Relaxed structures from a DFT study of these cases:
- the reaction ZrBr2* + F* + HBr(g) → ZrBr3* + HF(g) at a top Zr atom (originally bonded to already come out onto the surface, 6.4 Å from its site, and has 6 F) on fluorinated monoclinic ZrO2(-111), with 18.0 F per nm²
- the reaction ZrBr3* + F* → Zr vacancy + ZrFBr3(g) at a top Zr atom (originally bonded to already come out onto the surface, 6.4 Å from its site, and has 6 F) on fluorinated monoclinic ZrO2(-111), with 18.0 F per nm²
- the reaction Zr* + 4 F* → Zr vacancy + ZrF4(g) at a top Zr atom (originally bonded to already come out onto the surface, 6.4 Å from its site, and has 6 F) on fluorinated monoclinic ZrO2(-111), with 18.0 F per nm²
- the reaction Zr* + 4 F* + 3 HBr(g) → Zr vacancy + ZrFBr3(g) + 3 HF(g) at a top Zr atom (originally bonded to already come out onto the surface, 6.4 Å from its site, and has 6 F) on fluorinated monoclinic ZrO2(-111), with 18.0 F per nm²
- the reaction ZrBr2* + F* + SiBr4(g) → ZrBr3* + SiFBr3(g) at a top Zr atom (originally bonded to already come out onto the surface, 6.4 Å from its site, and has 6 F) on fluorinated monoclinic ZrO2(-111), with 18.0 F per nm²
- the reaction Zr* + 4 F* + 3 SiBr4(g) → Zr vacancy + ZrFBr3(g) + 3 SiFBr3(g) at a top Zr atom (originally bonded to already come out onto the surface, 6.4 Å from its site, and has 6 F) on fluorinated monoclinic ZrO2(-111), with 18.0 F per nm²
- a top Zr atom (originally bonded to already come out onto the surface, 6.4 Å from its site, and has 6 F) carrying 2 Br (the surface has 2 F fewer) on fluorinated monoclinic ZrO2(-111), with 18.0 F per nm²
- a top Zr atom (originally bonded to already come out onto the surface, 6.4 Å from its site, and has 6 F) carrying 3 Br (the surface has 3 F fewer) on fluorinated monoclinic ZrO2(-111), with 18.0 F per nm²

They can include metastable forms and reference structures, such as a clean host or a free molecule. Learned potentials proposed many of the starting structures, and made any amorphous part.

A slab (Br3F45O48Zr36), relaxed in r2SCAN+rVV10 with the first 48 atoms held:
132
Lattice="11.9703 0 0 -4.9808 11.1149 0 0 0 30" pbc="T T F"
F 9.416 1.998 6.005
F 3.769 5.708 6.004
F -1.879 9.416 6
F 6.556 1.361 6.582
F 0.907 5.067 6.582
F 7.224 8.771 6.582
F 2.499 2.951 6.812
F 8.819 6.657 6.812
F 3.168 10.36 6.813
F -0.054 2.424 6.918
F 6.268 6.127 6.92
F 0.618 9.832 6.919
F 1.662 0.015 7.116
F 7.983 3.722 7.116
F 2.332 7.427 7.116
F 10.669 0.321 7.457
F 5.018 4.027 7.457
F -0.633 7.733 7.457
Zr 9.733 2.516 7.792
Zr 4.082 6.221 7.793
Zr -1.568 9.925 7.79
O 4.276 0.652 7.855
O -1.375 4.358 7.854
O 4.945 8.062 7.856
Zr 6.382 0.217 8.083
Zr 0.73 3.923 8.081
Zr 7.05 7.628 8.082
Zr 3.832 2.529 8.253
Zr -1.818 6.235 8.253
Zr 4.502 9.94 8.254
F 8.421 0.907 8.529
F 2.77 4.612 8.528
F -2.88 8.319 8.529
Zr 0.496 0.382 8.725
Zr 6.815 4.087 8.724
Zr 1.165 7.793 8.724
F 1.828 2.098 8.913
F 8.149 5.802 8.914
F 2.499 9.507 8.915
O 5.924 2.207 8.965
O 0.273 5.912 8.964
O 6.593 9.617 8.966
O -0.662 2.122 9.224
O 5.658 5.827 9.225
O 0.008 9.533 9.225
O 8.57 3.279 9.473
O 2.92 6.984 9.473
O -2.73 10.69 9.473
O 3.828 2.967 10.229
O -1.786 6.651 10.194
O 4.53 10.413 10.176
O 6.636 0.261 10.497
O 1.011 3.926 10.545
O 7.339 7.651 10.49
O 0.219 0.299 10.83
O 6.55 4.001 10.842
O 0.893 7.693 10.845
Zr -0.058 5.721 11.15
Zr 6.222 9.42 11.108
Zr 5.513 2.051 11.155
O 4.923 7.867 11.211
O 4.236 0.474 11.322
Zr -0.262 2.351 11.299
Zr 6.029 6.07 11.317
Zr 0.379 9.784 11.331
O -1.382 4.152 11.377
Zr 8.619 3.568 11.541
Zr 2.967 7.23 11.549
O 9.719 1.748 11.622
O 4.08 5.428 11.571
O -1.578 9.161 11.582
Zr -2.704 10.993 11.563
Zr 8.409 0.154 11.695
Zr -2.861 7.586 11.708
Zr 2.785 3.844 11.87
O 8.107 5.632 12.022
O 2.422 9.35 12.001
O 1.751 1.9 12.112
O -4.002 9.373 12.348
O 7.29 1.96 12.36
O 1.703 5.646 12.376
O 5.121 10.307 12.633
O -1.172 6.634 12.663
O 4.519 2.94 12.784
F -0.27 2.515 13.39
O 6.049 6.374 13.385
O 0.473 10.136 13.409
O 3.494 7.697 13.551
O 8.661 3.748 13.696
O -2.329 11.063 13.682
O -3.226 7.416 13.848
O 8.066 0.036 13.91
F 0.114 0.062 14.035
F 0.837 7.543 13.97
O 2.32 3.622 14.071
Zr 7.775 5.577 14.138
Zr 2.184 9.189 14.143
F -0.081 5.045 14.335
Zr 1.43 1.727 14.432
Zr 7.84 2.078 14.499
F 6.432 3.841 14.578
Zr -1.19 6.944 14.632
F 6.231 8.856 14.577
Zr -3.552 9.386 14.614
Zr 5.088 10.802 14.587
F 5.737 1.419 14.769
Zr 4.38 3.421 14.839
O 3.933 5.361 14.907
O 9.743 1.606 15.03
Zr 1.791 5.576 14.999
O -1.499 8.914 15.009
Zr 4.854 7.152 15.088
Zr -0.67 10.784 15.087
F 3.339 1.697 15.391
F 9.43 5.657 15.474
F 3.913 9.358 15.474
F 6.666 6.125 15.76
F 2.594 7.329 15.778
F 1.16 9.797 15.786
F -3.184 10.97 15.894
O 0.385 2.159 15.968
F 0.179 6.633 16.12
F 8.101 8.454 16.245
F 5.925 10.913 16.416
F 1.915 4.554 16.569
F 4.899 3.342 16.666
F 4.948 7.511 16.94
Zr 10.708 2.006 17.028
F -0.636 11.036 16.958
Br 7.797 2.165 17.158
Br -1.244 4.336 17.906
Br 11.07 0.912 19.232

A slab (Br3F45O48Zr36), relaxed in r2SCAN+rVV10 with the first 48 atoms held:
132
Lattice="11.9703 0 0 -4.9808 11.1149 0 0 0 30" pbc="T T F"
F 9.416 1.998 6.005
F 3.769 5.708 6.004
F -1.879 9.416 6
F 6.556 1.361 6.582
F 0.907 5.067 6.582
F 7.224 8.771 6.582
F 2.499 2.951 6.812
F 8.819 6.657 6.812
F 3.168 10.36 6.813
F -0.054 2.424 6.918
F 6.268 6.127 6.92
F 0.618 9.832 6.919
F 1.662 0.015 7.116
F 7.983 3.722 7.116
F 2.332 7.427 7.116
F 10.669 0.321 7.457
F 5.018 4.027 7.457
F -0.633 7.733 7.457
Zr 9.733 2.516 7.792
Zr 4.082 6.221 7.793
Zr -1.568 9.925 7.79
O 4.276 0.652 7.855
O -1.375 4.358 7.854
O 4.945 8.062 7.856
Zr 6.382 0.217 8.083
Zr 0.73 3.923 8.081
Zr 7.05 7.628 8.082
Zr 3.832 2.529 8.253
Zr -1.818 6.235 8.253
Zr 4.502 9.94 8.254
F 8.421 0.907 8.529
F 2.77 4.612 8.528
F -2.88 8.319 8.529
Zr 0.496 0.382 8.725
Zr 6.815 4.087 8.724
Zr 1.165 7.793 8.724
F 1.828 2.098 8.913
F 8.149 5.802 8.914
F 2.499 9.507 8.915
O 5.924 2.207 8.965
O 0.273 5.912 8.964
O 6.593 9.617 8.966
O -0.662 2.122 9.224
O 5.658 5.827 9.225
O 0.008 9.533 9.225
O 8.57 3.279 9.473
O 2.92 6.984 9.473
O -2.73 10.69 9.473
O 3.842 2.987 10.213
O -1.78 6.692 10.196
O 4.544 10.427 10.181
O 6.63 0.259 10.503
O 1.016 3.93 10.522
O 7.359 7.654 10.503
O 0.227 0.285 10.801
O 6.553 4.016 10.839
O 0.895 7.705 10.847
Zr -0.061 5.707 11.137
Zr 6.253 9.405 11.099
Zr 5.496 2.055 11.154
O -1.418 4.156 11.22
O 4.929 7.87 11.197
O 4.222 0.468 11.333
Zr -0.282 2.325 11.311
Zr 6.037 6.077 11.327
Zr 0.373 9.787 11.359
Zr 8.624 3.598 11.513
Zr 2.964 7.248 11.545
O 4.096 5.446 11.592
O -1.573 9.168 11.645
Zr -2.718 10.983 11.584
Zr 8.393 0.16 11.672
O 9.72 1.751 11.678
Zr -2.845 7.582 11.74
Zr 2.778 3.876 11.826
O 8.123 5.636 12.036
O 2.431 9.36 12.009
O 1.798 1.915 12.057
O 7.289 1.983 12.339
O 1.707 5.674 12.358
O -4.011 9.382 12.384
O 5.077 10.211 12.641
O -1.153 6.584 12.673
O 4.502 2.922 12.752
F -0.013 3.185 13.183
F -0.239 0.854 13.27
O 6.115 6.44 13.389
O 0.516 10.226 13.434
O 3.47 7.663 13.575
O 8.73 3.75 13.676
O 2.475 0.011 13.768
O 8.139 0.085 13.878
O -3.177 7.402 13.896
O 2.393 3.706 14.019
F 0.906 7.586 13.953
Zr 2.25 9.265 14.144
Zr 1.392 1.877 14.238
Zr 7.822 5.576 14.161
Zr 7.849 2.109 14.422
F 6.409 3.878 14.358
F 0.017 5.132 14.467
F 6.323 8.85 14.542
Zr 5.3 10.856 14.461
Zr -1.115 6.926 14.649
F 5.778 1.491 14.748
Zr -3.412 9.349 14.739
Zr 4.392 3.431 14.805
O 4.029 5.396 14.923
Zr 1.925 5.729 14.936
O -1.356 8.89 14.891
O 9.756 1.594 15.06
Zr 4.933 7.199 15.072
Zr -0.621 10.823 15.206
F -4.73 10.939 15.305
F 3.259 1.741 15.351
F 4.068 9.458 15.393
F -2.456 5.61 15.506
O 0.322 2.404 15.789
F 6.689 6.068 15.77
F 2.734 7.415 15.85
F 1.178 9.729 15.8
F 0.274 6.775 16.142
F -2.452 10.584 16.205
F 8.191 8.359 16.331
F 1.973 4.673 16.499
F 4.939 3.348 16.625
Zr 10.666 2.413 16.814
F 4.843 0.342 16.923
F 5.142 7.677 16.896
Br 7.925 3.012 16.95
Br 10.564 0.155 17.907
Br -0.921 4.274 18.43

A slab (Br3F45O48Zr36), relaxed in r2SCAN+rVV10 with the first 48 atoms held:
132
Lattice="11.9703 0 0 -4.9808 11.1149 0 0 0 30" pbc="T T F"
F 9.416 1.998 6.005
F 3.769 5.708 6.004
F -1.879 9.416 6
F 6.556 1.361 6.582
F 0.907 5.067 6.582
F 7.224 8.771 6.582
F 2.499 2.951 6.812
F 8.819 6.657 6.812
F 3.168 10.36 6.813
F -0.054 2.424 6.918
F 6.268 6.127 6.92
F 0.618 9.832 6.919
F 1.662 0.015 7.116
F 7.983 3.722 7.116
F 2.332 7.427 7.116
F 10.669 0.321 7.457
F 5.018 4.027 7.457
F -0.633 7.733 7.457
Zr 9.733 2.516 7.792
Zr 4.082 6.221 7.793
Zr -1.568 9.925 7.79
O 4.276 0.652 7.855
O -1.375 4.358 7.854
O 4.945 8.062 7.856
Zr 6.382 0.217 8.083
Zr 0.73 3.923 8.081
Zr 7.05 7.628 8.082
Zr 3.832 2.529 8.253
Zr -1.818 6.235 8.253
Zr 4.502 9.94 8.254
F 8.421 0.907 8.529
F 2.77 4.612 8.528
F -2.88 8.319 8.529
Zr 0.496 0.382 8.725
Zr 6.815 4.087 8.724
Zr 1.165 7.793 8.724
F 1.828 2.098 8.913
F 8.149 5.802 8.914
F 2.499 9.507 8.915
O 5.924 2.207 8.965
O 0.273 5.912 8.964
O 6.593 9.617 8.966
O -0.662 2.122 9.224
O 5.658 5.827 9.225
O 0.008 9.533 9.225
O 8.57 3.279 9.473
O 2.92 6.984 9.473
O -2.73 10.69 9.473
O 3.827 2.965 10.211
O -1.797 6.62 10.202
O 4.524 10.385 10.191
O 6.611 0.246 10.506
O 0.988 3.907 10.537
O 7.35 7.664 10.509
O 0.242 0.282 10.807
O 6.538 4.008 10.843
O 0.892 7.709 10.839
Zr -0.057 5.693 11.139
Zr 6.204 9.433 11.137
Zr 5.496 2.053 11.157
O 4.931 7.871 11.239
Zr -0.318 2.288 11.35
Zr 6.044 6.075 11.337
Zr 0.398 9.768 11.34
O 4.218 0.466 11.38
O 9.657 1.743 11.507
Zr 8.596 3.57 11.541
O -1.352 4.111 11.507
Zr 2.965 7.245 11.54
Zr -2.703 10.969 11.528
O 4.094 5.44 11.576
O -1.586 9.167 11.599
Zr 8.402 0.164 11.709
Zr -2.864 7.556 11.711
Zr 2.779 3.88 11.816
O 8.126 5.634 12.023
O 2.471 9.342 12.021
O 1.765 1.934 12.106
O 7.255 1.974 12.34
O 1.7 5.676 12.326
O -3.993 9.405 12.374
O -1.144 6.643 12.644
O 5.186 10.367 12.681
O 4.45 2.931 12.752
O -0.415 1.495 13.379
O 6.117 6.415 13.388
O 0.543 10.151 13.388
O 8.651 3.726 13.634
O 3.441 7.595 13.561
O -2.443 11.057 13.842
O 8.145 0.128 13.866
O -3.202 7.364 13.871
O 2.304 3.698 13.996
F 0.884 7.604 13.967
Zr 1.376 1.795 14.246
Zr 7.807 5.501 14.19
Zr 2.319 9.254 14.164
F 6.305 3.887 14.293
F 0.019 5.072 14.296
Zr 10.328 0.113 14.532
Zr 7.681 2.112 14.501
F 6.401 8.826 14.545
F 5.591 1.45 14.607
Zr -1.121 6.921 14.608
Zr -3.471 9.286 14.568
Zr 4.307 3.448 14.803
O 4.001 5.415 14.94
Zr 1.9 5.731 14.921
O -1.433 8.905 14.887
Zr 4.948 7.248 15.036
Zr -0.607 10.81 15.006
O 9.563 1.773 15.225
F 4.172 9.433 15.205
F -4.562 11.049 15.165
F 3.257 1.696 15.408
F -2.449 5.643 15.474
F 0.541 2.464 15.817
F 6.721 6.151 15.774
F 2.64 7.516 15.795
F 1.184 9.895 15.769
F 7.982 3.547 16.149
F 0.243 6.648 16.102
F 7.402 1.191 16.358
F -3.696 8.796 16.39
F 5.08 3.24 16.535
F 2.006 4.682 16.487
F -1.093 10.743 16.835
F 5.033 7.607 16.892
Zr 9.086 2.186 17.365
Br 5.438 11.035 17.44
Br -1.242 3.913 18.034
Br 7.784 1.921 19.451

A slab (Br3F45O48Zr36), relaxed in r2SCAN+rVV10 with the first 48 atoms held:
132
Lattice="11.9703 0 0 -4.9808 11.1149 0 0 0 30" pbc="T T F"
F 9.416 1.998 6.005
F 3.769 5.708 6.004
F -1.879 9.416 6
F 6.556 1.361 6.582
F 0.907 5.067 6.582
F 7.224 8.771 6.582
F 2.499 2.951 6.812
F 8.819 6.657 6.812
F 3.168 10.36 6.813
F -0.054 2.424 6.918
F 6.268 6.127 6.92
F 0.618 9.832 6.919
F 1.662 0.015 7.116
F 7.983 3.722 7.116
F 2.332 7.427 7.116
F 10.669 0.321 7.457
F 5.018 4.027 7.457
F -0.633 7.733 7.457
Zr 9.733 2.516 7.792
Zr 4.082 6.221 7.793
Zr -1.568 9.925 7.79
O 4.276 0.652 7.855
O -1.375 4.358 7.854
O 4.945 8.062 7.856
Zr 6.382 0.217 8.083
Zr 0.73 3.923 8.081
Zr 7.05 7.628 8.082
Zr 3.832 2.529 8.253
Zr -1.818 6.235 8.253
Zr 4.502 9.94 8.254
F 8.421 0.907 8.529
F 2.77 4.612 8.528
F -2.88 8.319 8.529
Zr 0.496 0.382 8.725
Zr 6.815 4.087 8.724
Zr 1.165 7.793 8.724
F 1.828 2.098 8.913
F 8.149 5.802 8.914
F 2.499 9.507 8.915
O 5.924 2.207 8.965
O 0.273 5.912 8.964
O 6.593 9.617 8.966
O -0.662 2.122 9.224
O 5.658 5.827 9.225
O 0.008 9.533 9.225
O 8.57 3.279 9.473
O 2.92 6.984 9.473
O -2.73 10.69 9.473
O 3.833 2.969 10.219
O -1.787 6.663 10.195
O 4.531 10.407 10.182
O 6.637 0.261 10.5
O 1.012 3.941 10.538
O 7.339 7.642 10.496
O 0.215 0.297 10.827
O 6.551 3.999 10.842
O 0.896 7.699 10.846
Zr -0.068 5.733 11.147
Zr 6.239 9.411 11.107
Zr 5.509 2.044 11.152
O 4.929 7.868 11.238
O 4.229 0.469 11.313
Zr -0.267 2.356 11.284
O -1.387 4.157 11.341
Zr 6.037 6.063 11.323
Zr 0.374 9.789 11.345
Zr 8.622 3.57 11.532
Zr 2.965 7.243 11.547
O 9.727 1.745 11.638
O 4.075 5.435 11.559
O -1.57 9.161 11.596
Zr -2.712 10.976 11.577
Zr 8.406 0.156 11.696
Zr -2.863 7.591 11.736
Zr 2.789 3.862 11.836
O 8.126 5.617 12.029
O 2.422 9.358 12.012
O 1.737 1.912 12.086
O -3.987 9.367 12.336
O 7.294 1.961 12.361
O 1.7 5.665 12.385
O 5.114 10.305 12.636
O -1.172 6.633 12.669
O 4.497 2.908 12.762
F -0.27 2.622 13.371
O 6.056 6.302 13.377
O 0.475 10.178 13.428
O 3.454 7.669 13.566
O 2.623 0.002 13.702
O 8.721 3.713 13.693
F 0.149 0.166 13.824
O 8.103 0.043 13.914
O -3.238 7.409 13.868
O 2.338 3.655 14.002
F 0.844 7.574 13.96
Zr 7.8 5.549 14.146
Zr 2.201 9.232 14.151
Zr 1.467 1.79 14.314
F -0.065 5.058 14.347
F 6.247 8.687 14.318
F 6.414 3.82 14.39
Zr 7.852 2.076 14.48
Zr -1.188 6.952 14.641
Zr 5.215 10.767 14.557
F 5.791 1.438 14.813
Zr 4.395 3.426 14.81
Zr -3.628 9.377 14.754
O 3.951 5.359 14.879
Zr 1.83 5.656 14.897
O -1.503 8.902 14.997
Zr 4.88 7.138 15.062
Zr -0.708 10.772 15.138
O 9.746 1.505 15.167
F 3.318 1.742 15.388
F -2.491 5.615 15.484
F 4.004 9.367 15.45
F 6.651 6.031 15.751
F 2.651 7.336 15.815
F 1.14 9.73 15.795
O 0.387 2.096 15.901
F 6.628 10.349 15.949
F -2.848 10.796 16.019
F 0.211 6.671 16.1
F 8.171 8.236 16.265
F 1.908 4.569 16.443
F 4.953 3.388 16.628
Zr 10.711 2.362 16.904
F 5.068 7.571 16.895
F 4.549 0.112 16.955
Br 7.937 2.997 16.983
Br -0.882 4.459 18.183
Br 10.544 0.571 18.593

A slab (Br3F45O48Zr36), relaxed in r2SCAN+rVV10 with the first 48 atoms held:
132
Lattice="11.9703 0 0 -4.9808 11.1149 0 0 0 30" pbc="T T F"
F 9.416 1.998 6.005
F 3.769 5.708 6.004
F -1.879 9.416 6
F 6.556 1.361 6.582
F 0.907 5.067 6.582
F 7.224 8.771 6.582
F 2.499 2.951 6.812
F 8.819 6.657 6.812
F 3.168 10.36 6.813
F -0.054 2.424 6.918
F 6.268 6.127 6.92
F 0.618 9.832 6.919
F 1.662 0.015 7.116
F 7.983 3.722 7.116
F 2.332 7.427 7.116
F 10.669 0.321 7.457
F 5.018 4.027 7.457
F -0.633 7.733 7.457
Zr 9.733 2.516 7.792
Zr 4.082 6.221 7.793
Zr -1.568 9.925 7.79
O 4.276 0.652 7.855
O -1.375 4.358 7.854
O 4.945 8.062 7.856
Zr 6.382 0.217 8.083
Zr 0.73 3.923 8.081
Zr 7.05 7.628 8.082
Zr 3.832 2.529 8.253
Zr -1.818 6.235 8.253
Zr 4.502 9.94 8.254
F 8.421 0.907 8.529
F 2.77 4.612 8.528
F -2.88 8.319 8.529
Zr 0.496 0.382 8.725
Zr 6.815 4.087 8.724
Zr 1.165 7.793 8.724
F 1.828 2.098 8.913
F 8.149 5.802 8.914
F 2.499 9.507 8.915
O 5.924 2.207 8.965
O 0.273 5.912 8.964
O 6.593 9.617 8.966
O -0.662 2.122 9.224
O 5.658 5.827 9.225
O 0.008 9.533 9.225
O 8.57 3.279 9.473
O 2.92 6.984 9.473
O -2.73 10.69 9.473
O 3.841 2.95 10.198
O -1.817 6.647 10.215
O 4.531 10.387 10.203
O 6.673 0.234 10.538
O 0.997 3.95 10.527
O 7.347 7.632 10.596
O 0.226 0.3 10.833
O 6.555 4.005 10.821
O 0.899 7.707 10.84
Zr 5.549 2.017 11.131
Zr -0.133 5.749 11.16
Zr 6.237 9.439 11.176
O 4.245 0.469 11.291
Zr -0.261 2.357 11.285
O -1.401 4.142 11.344
O 4.917 7.874 11.278
Zr 0.388 9.78 11.342
Zr 6.04 6.069 11.369
Zr 8.617 3.544 11.486
Zr 2.979 7.262 11.498
O 9.748 1.743 11.612
O 4.058 5.448 11.568
O -1.573 9.15 11.574
Zr -2.692 10.977 11.567
Zr 8.476 0.137 11.777
Zr 2.795 3.837 11.773
Zr -2.835 7.574 11.836
O 1.73 1.926 12.086
O 8.096 5.55 12.122
O 2.473 9.304 12.056
O 7.344 1.986 12.331
O 1.667 5.68 12.364
O -3.963 9.411 12.393
O 4.541 2.986 12.659
O -1.157 6.565 12.732
O 5.173 10.309 12.708
F -0.27 2.65 13.39
O 6.017 6.399 13.424
O 0.467 10.125 13.382
O 2.695 0.092 13.667
F 8.849 3.662 13.688
O 3.264 7.406 13.653
O 2.446 3.739 13.92
O -3.264 7.423 13.936
O 8.081 0.001 13.952
F 0.77 7.575 14.137
Zr 2.145 9.223 14.149
Zr 7.698 5.534 14.21
Zr 1.421 1.762 14.316
O 0.193 0.13 14.431
O 5.597 1.397 14.535
Zr 7.501 1.991 14.537
O 6.559 3.836 14.538
Zr 2.107 5.757 14.453
F 6.242 8.814 14.643
Zr 4.56 3.339 14.687
Zr -3.53 9.477 14.686
Zr -1.253 6.997 14.834
O -1.475 8.992 14.818
Zr 5.235 10.855 14.781
F 0.181 5.281 14.86
F 9.611 1.674 15.023
O 4.057 5.296 15.102
Zr -0.659 10.911 15.093
Zr 4.879 7.161 15.24
F 3.925 9.191 15.342
F 3.266 1.846 15.398
F 9.397 5.495 15.446
F 6.708 6.272 15.837
F 1.09 9.807 15.787
F 0.78 2.557 15.918
F 2.483 7.098 15.944
F -2.612 10.828 16.063
F -3.81 8.545 16.324
F 7.368 1.643 16.501
F -0.519 7.113 16.584
F 5.601 10.639 16.625
F 5.055 3.106 16.684
F 4.806 0.493 16.971
F 4.893 7.473 17.085
Zr 5.914 1.865 18.258
Br 7.363 3.83 18.82
Br 2.151 11.051 19.249
Br 3.988 2.187 19.777

A slab (Br3F45O48Zr36), relaxed in r2SCAN+rVV10 with the first 48 atoms held:
132
Lattice="11.9703 0 0 -4.9808 11.1149 0 0 0 30" pbc="T T F"
F 9.416 1.998 6.005
F 3.769 5.708 6.004
F -1.879 9.416 6
F 6.556 1.361 6.582
F 0.907 5.067 6.582
F 7.224 8.771 6.582
F 2.499 2.951 6.812
F 8.819 6.657 6.812
F 3.168 10.36 6.813
F -0.054 2.424 6.918
F 6.268 6.127 6.92
F 0.618 9.832 6.919
F 1.662 0.015 7.116
F 7.983 3.722 7.116
F 2.332 7.427 7.116
F 10.669 0.321 7.457
F 5.018 4.027 7.457
F -0.633 7.733 7.457
Zr 9.733 2.516 7.792
Zr 4.082 6.221 7.793
Zr -1.568 9.925 7.79
O 4.276 0.652 7.855
O -1.375 4.358 7.854
O 4.945 8.062 7.856
Zr 6.382 0.217 8.083
Zr 0.73 3.923 8.081
Zr 7.05 7.628 8.082
Zr 3.832 2.529 8.253
Zr -1.818 6.235 8.253
Zr 4.502 9.94 8.254
F 8.421 0.907 8.529
F 2.77 4.612 8.528
F -2.88 8.319 8.529
Zr 0.496 0.382 8.725
Zr 6.815 4.087 8.724
Zr 1.165 7.793 8.724
F 1.828 2.098 8.913
F 8.149 5.802 8.914
F 2.499 9.507 8.915
O 5.924 2.207 8.965
O 0.273 5.912 8.964
O 6.593 9.617 8.966
O -0.662 2.122 9.224
O 5.658 5.827 9.225
O 0.008 9.533 9.225
O 8.57 3.279 9.473
O 2.92 6.984 9.473
O -2.73 10.69 9.473
O 3.849 2.968 10.19
O -1.815 6.655 10.213
O 4.534 10.386 10.202
O 6.679 0.237 10.536
O 0.996 3.95 10.525
O 7.349 7.636 10.597
O 0.226 0.3 10.829
O 6.551 4.002 10.826
O 0.899 7.711 10.836
Zr 5.556 2.015 11.128
O 4.244 0.464 11.247
Zr -0.136 5.751 11.158
Zr 6.238 9.439 11.174
Zr -0.265 2.358 11.286
O -1.405 4.145 11.333
O 4.914 7.871 11.262
Zr 0.386 9.783 11.335
Zr 6.045 6.071 11.38
Zr 8.61 3.549 11.494
Zr 2.98 7.269 11.499
O 9.752 1.748 11.62
O 4.07 5.443 11.613
O -1.567 9.155 11.586
Zr -2.689 10.985 11.556
Zr 8.478 0.144 11.777
Zr 2.785 3.831 11.759
Zr -2.838 7.576 11.835
O 1.727 1.925 12.078
O 8.1 5.558 12.117
O 2.46 9.307 12.06
O 7.351 1.982 12.346
O 1.667 5.689 12.356
O -3.955 9.422 12.395
O 4.477 2.891 12.646
O -1.155 6.566 12.729
O 5.183 10.299 12.706
F -0.236 2.694 13.39
O 6.053 6.48 13.427
O 0.473 10.195 13.379
O 2.724 0.124 13.664
F 8.888 3.69 13.693
O 3.269 7.432 13.655
O 8.103 0.02 13.914
O 2.447 3.751 13.918
O -3.256 7.432 13.93
F 0.773 7.61 14.105
O 6.501 3.859 14.221
Zr 7.708 5.521 14.218
Zr 2.15 9.263 14.152
Zr 1.436 1.78 14.321
O 0.209 0.148 14.414
Zr 2.111 5.778 14.44
Zr 7.55 2.03 14.565
Zr 4.57 3.364 14.635
O 5.626 1.429 14.656
F 6.26 8.842 14.669
Zr -3.527 9.487 14.672
Zr -1.248 7.023 14.822
O -1.472 9.022 14.791
Zr 5.238 10.868 14.771
F 9.684 1.7 14.936
F 0.189 5.314 14.874
O 4.058 5.317 15.079
Zr -0.661 10.937 15.064
Zr 4.894 7.173 15.202
F 3.925 9.211 15.341
F 3.298 1.869 15.432
F 9.41 5.529 15.448
F 6.681 6.186 15.846
F 1.027 9.79 15.778
F 0.799 2.556 15.935
F 2.46 7.107 15.942
F -2.61 10.846 16.054
F 7.522 0.896 16.319
F -3.776 8.534 16.31
F 7.835 3.246 16.363
F 5.26 3.232 16.591
F -0.531 7.164 16.58
F 5.619 10.683 16.62
F 4.922 7.499 17.051
Br 4.785 0.477 17.893
Zr 6.75 2.253 17.874
Br 8.424 1.144 19.323
Br 6.226 4.117 19.425
